Relaxed structures: Fm-3m Rh(111) on R-3m CsICl2(11-20)

14 cells of Rh(111) on 2 of CsICl2(11-20), with [10-1] along [1-10-1]; the film is strained by +2.8% and −1.7% in the plane and −0.1% along its normal. The learned potential PET-MAD placed the film on the substrate, for up to three pairs of terminations. DFT then relaxed up to 6 Å on each side of the interface, with the rest of the substrate held and the rest of the film rigid, and the same atoms of each slab alone.

The interface (24 Cl, 12 Cs, 12 I and 84 Rh atoms), relaxed in r2SCAN+rVV10:
132
Lattice="5.4435 0 0 2.0418 16.2025 0 0 0 43.2" pbc="T T F"
I 6.457 8.097 6.549
I 4.756 16.198 6.549
Cl 4.546 1.787 6.592
Cl 4.628 6.301 6.595
Cl 2.845 9.888 6.592
Cl 2.927 14.403 6.595
Cs 1.869 4.049 6.899
Cs 5.612 12.15 6.899
Cs 3.733 8.097 9.784
Cs 7.476 16.198 9.784
Cl 2.688 2.339 9.88
I 4.588 4.047 9.881
Cl 1.044 5.757 9.874
Cl 6.431 10.44 9.88
I 2.887 12.148 9.881
Cl 4.787 13.858 9.874
I 2.722 0 12.993
Cl 4.636 1.688 12.993
Cs 1.871 4.051 12.993
Cl 4.551 6.413 12.993
I 1.021 8.101 12.993
Cl 2.935 9.789 12.993
Cs 5.614 12.152 12.993
Cl 2.85 14.515 12.993
Cs 0 0 16.111
Cl 2.679 2.363 16.111
I 4.593 4.051 16.111
Cl 1.063 5.739 16.111
Cs 3.743 8.101 16.111
Cl 6.422 10.464 16.111
I 2.892 12.152 16.111
Cl 4.806 13.84 16.111
Cl 2.821 9.778 18.959
Cs 5.311 12.215 19.104
I 4.798 16.057 19.103
Cs 1.768 3.925 19.249
I 6.336 8.119 19.322
Cl 4.447 6.476 19.659
Cl 4.426 3.097 21.024
Cl 2.382 12.452 21.232
Cs 2.114 16.076 21.526
Cs 3.566 8.931 22.076
Cl 6.234 7.07 23.36
Cl 0.675 2.57 23.585
I 3.487 5.166 23.733
I 3.929 13.151 23.729
Cl 3.271 0.673 24.017
Cl 6.375 10.203 23.976
Rh 6.274 6.948 25.72
Rh 0.649 2.311 25.843
Rh 2.059 4.599 25.849
Rh 3.549 6.939 25.795
Rh 2.305 9.245 25.836
Rh 4.981 9.241 25.84
Rh 2.472 13.887 25.834
Rh 3.367 2.307 25.87
Rh 4.852 4.604 25.863
Rh 3.746 11.557 25.862
Rh 6.483 11.598 25.895
Rh 5.235 13.883 25.86
Rh 3.915 16.176 25.869
Rh 6.683 16.173 25.859
Rh 3.628 8.472 27.918
Rh 1.975 1.531 28.012
Rh 4.71 1.534 28.003
Rh 3.433 3.832 27.986
Rh 0.717 3.854 27.986
Rh 2.166 6.157 27.964
Rh 4.901 6.165 27.969
Rh 6.347 8.459 27.98
Rh 2.371 10.787 28.016
Rh 5.083 10.782 28.009
Rh 3.832 13.111 28.022
Rh 6.556 13.1 27.985
Rh 2.564 15.425 27.96
Rh 5.289 15.416 28.024
Rh 0.806 5.405 30.143
Rh 2.26 7.711 30.141
Rh 4.984 7.713 30.145
Rh 0.61 0.772 30.157
Rh 3.333 0.769 30.188
Rh 2.075 3.085 30.166
Rh 4.781 3.083 30.163
Rh 3.53 5.406 30.172
Rh 3.719 10.024 30.16
Rh 6.44 10.022 30.178
Rh 2.463 12.343 30.164
Rh 5.187 12.342 30.159
Rh 3.922 14.659 30.175
Rh 6.64 14.664 30.178
Rh 1.961 0.007 32.356
Rh 4.682 0.007 32.356
Rh 0.697 2.322 32.356
Rh 3.419 2.322 32.356
Rh 2.155 4.636 32.356
Rh 4.877 4.636 32.356
Rh 0.892 6.951 32.356
Rh 3.613 6.951 32.356
Rh 2.35 9.265 32.356
Rh 5.072 9.265 32.356
Rh 3.808 11.58 32.356
Rh 6.53 11.58 32.356
Rh 2.544 13.895 32.356
Rh 5.266 13.895 32.356
Rh 2.037 1.549 34.512
Rh 4.758 1.549 34.512
Rh 0.773 3.864 34.512
Rh 3.495 3.864 34.512
Rh 2.231 6.179 34.512
Rh 4.953 6.179 34.512
Rh 3.689 8.493 34.512
Rh 6.411 8.493 34.512
Rh 2.426 10.808 34.512
Rh 5.147 10.808 34.512
Rh 3.884 13.123 34.512
Rh 6.606 13.123 34.512
Rh 2.62 15.437 34.512
Rh 5.342 15.437 34.512
Rh 0.66 0.785 36.642
Rh 3.381 0.785 36.642
Rh 2.118 3.1 36.642
Rh 4.84 3.1 36.642
Rh 0.854 5.414 36.642
Rh 3.576 5.414 36.642
Rh 2.312 7.729 36.642
Rh 5.034 7.729 36.642
Rh 3.771 10.043 36.642
Rh 6.492 10.043 36.642
Rh 2.507 12.358 36.642
Rh 5.229 12.358 36.642
Rh 3.965 14.673 36.642
Rh 6.687 14.673 36.642

The slab of R-3m CsICl2(11-20) alone (24 Cl, 12 Cs and 12 I atoms), relaxed in r2SCAN+rVV10:
48
Lattice="5.4435 0 0 2.0418 16.2025 0 0 0 30.24" pbc="T T F"
I 6.457 8.097 7.112
I 4.756 16.198 7.112
Cl 4.546 1.787 7.155
Cl 4.628 6.301 7.158
Cl 2.845 9.888 7.155
Cl 2.927 14.403 7.158
Cs 1.869 4.049 7.462
Cs 5.612 12.15 7.462
Cs 3.733 8.097 10.347
Cs 7.476 16.198 10.347
Cl 2.688 2.339 10.443
I 4.588 4.047 10.444
Cl 1.044 5.757 10.437
Cl 6.431 10.44 10.443
I 2.887 12.148 10.444
Cl 4.787 13.858 10.437
I 2.722 0 13.556
Cl 4.636 1.688 13.556
Cs 1.871 4.051 13.556
Cl 4.551 6.413 13.556
I 1.021 8.101 13.556
Cl 2.935 9.789 13.556
Cs 5.614 12.152 13.556
Cl 2.85 14.515 13.556
Cs 0 0 16.674
Cl 2.679 2.363 16.674
I 4.593 4.051 16.674
Cl 1.063 5.739 16.674
Cs 3.743 8.101 16.674
Cl 6.422 10.464 16.674
I 2.892 12.152 16.674
Cl 4.806 13.84 16.674
I 2.725 0.001 19.789
Cl 4.625 1.712 19.789
Cl 4.571 6.393 19.792
I 1.026 8.101 19.788
Cl 2.927 9.811 19.789
Cl 2.869 14.494 19.792
Cs 1.876 4.046 19.875
Cs 5.635 12.15 19.891
Cs 0.009 0.009 22.768
Cs 3.746 8.105 22.768
Cl 2.772 2.251 23.096
I 4.596 4.053 23.128
Cl 0.982 5.849 23.08
Cl 6.514 10.354 23.093
I 2.894 12.155 23.127
Cl 4.725 13.951 23.078

The strained slab of Fm-3m Rh(111) alone (84 Rh atoms), relaxed in r2SCAN+rVV10:
84
Lattice="5.4435 0 0 2.0418 16.2025 0 0 0 24" pbc="T T F"
Rh 0.566 2.302 6.616
Rh 3.289 2.302 6.616
Rh 2.022 4.615 6.617
Rh 4.745 4.616 6.617
Rh 3.483 6.931 6.616
Rh 6.206 6.932 6.615
Rh 2.217 9.246 6.616
Rh 4.938 9.244 6.617
Rh 3.676 11.56 6.616
Rh 6.399 11.56 6.616
Rh 2.413 13.875 6.616
Rh 5.136 13.876 6.616
Rh 3.869 16.188 6.616
Rh 6.591 16.189 6.616
Rh 1.918 1.541 8.745
Rh 4.639 1.54 8.746
Rh 0.653 3.854 8.747
Rh 3.376 3.855 8.746
Rh 2.113 6.169 8.745
Rh 4.834 6.17 8.745
Rh 3.57 8.484 8.747
Rh 6.292 8.484 8.746
Rh 2.306 10.799 8.746
Rh 5.029 10.799 8.746
Rh 3.765 13.113 8.745
Rh 6.487 13.113 8.746
Rh 2.501 15.428 8.747
Rh 5.222 15.428 8.746
Rh 0.547 0.779 10.904
Rh 3.268 0.779 10.903
Rh 2.005 3.094 10.904
Rh 4.727 3.094 10.904
Rh 0.741 5.409 10.904
Rh 3.463 5.409 10.903
Rh 2.199 7.723 10.904
Rh 4.921 7.723 10.904
Rh 3.657 10.038 10.903
Rh 6.379 10.038 10.903
Rh 2.394 12.352 10.904
Rh 5.116 12.353 10.904
Rh 3.852 14.667 10.904
Rh 6.574 14.667 10.903
Rh 1.896 0.015 13.1
Rh 4.618 0.015 13.1
Rh 0.633 2.33 13.1
Rh 3.354 2.33 13.1
Rh 2.091 4.644 13.1
Rh 4.812 4.644 13.1
Rh 3.549 6.959 13.1
Rh 6.271 6.959 13.1
Rh 2.285 9.274 13.1
Rh 5.007 9.274 13.1
Rh 3.744 11.588 13.1
Rh 6.465 11.588 13.1
Rh 2.48 13.903 13.1
Rh 5.202 13.903 13.1
Rh 1.972 1.557 15.256
Rh 4.694 1.557 15.256
Rh 0.709 3.872 15.256
Rh 3.43 3.872 15.256
Rh 2.167 6.187 15.256
Rh 4.888 6.187 15.256
Rh 3.625 8.501 15.256
Rh 6.347 8.501 15.256
Rh 2.361 10.816 15.256
Rh 5.083 10.816 15.256
Rh 3.819 13.131 15.256
Rh 6.541 13.131 15.256
Rh 2.556 15.445 15.256
Rh 5.278 15.445 15.256
Rh 0.595 0.793 17.385
Rh 3.317 0.793 17.385
Rh 2.054 3.108 17.385
Rh 4.775 3.108 17.385
Rh 0.79 5.422 17.385
Rh 3.512 5.422 17.385
Rh 2.248 7.737 17.385
Rh 4.97 7.737 17.385
Rh 3.706 10.052 17.385
Rh 6.428 10.052 17.385
Rh 2.443 12.366 17.385
Rh 5.164 12.366 17.385
Rh 3.901 14.681 17.385
Rh 6.623 14.681 17.385
